Relaxed surfaces of Zr2PbN2 (P4/nmm)

Miller indices refer to the conventional cell with roughly a = 3.2 Å, c = 15.9 Å. A slab's termination, or an adsorbate's site, needn't be the most stable one. Unless it was free, the lattice is the bulk crystal's, which may come from another functional.

A (001) slab (4 N, 2 Pb and 4 Zr atoms), relaxed in r2SCAN with the first 4 atoms held:
10
Lattice="3.2211 0 0 0 3.2211 0 0 0 27.6824" pbc="T T F"
Zr 0.805 0.805 13.332
N 2.416 2.416 13.369
N 0.805 0.805 15.485
Zr 2.416 2.416 15.652
Pb 2.416 2.416 7.569
Pb 0.805 0.805 10.074
Zr 0.805 0.805 17.847
N 2.416 2.416 17.959
Zr 2.416 2.416 20.076
N 0.805 0.805 20.231
